Relaxed structures from a DFT study of the gas-phase ligand exchange GeCl4 + Zn(C2H5)2 → GeCl3CH2CH3 + Zn(C2H5)Cl

They can include metastable forms and fragments. Learned potentials proposed many of the starting structures.

The products' complex (4 C, 4 Cl, 1 Ge, 10 H and 1 Zn atoms, singlet), relaxed in ωB97X-D3(BJ):
20
pbc="F F F"
Cl -0.553 -0.97 -3.242
Ge -0.836 -0.58 -1.169
Cl 1.058 -1.01 -0.254
Cl -1.083 0.05 2.441
Cl -1.053 1.544 -0.971
Zn 0.482 1.226 1.559
C 1.908 2.486 1.148
H 2.583 2.545 2.019
H 1.436 3.481 1.068
C 2.706 2.177 -0.125
H 3.24 1.216 -0.05
H 2.055 2.112 -1.012
H 3.461 2.954 -0.331
C -2.314 -1.581 -0.452
H -3.074 -1.591 -1.249
H -2.704 -0.999 0.395
C -1.903 -2.992 -0.029
H -1.459 -3.558 -0.863
H -2.78 -3.552 0.327
H -1.169 -2.957 0.79
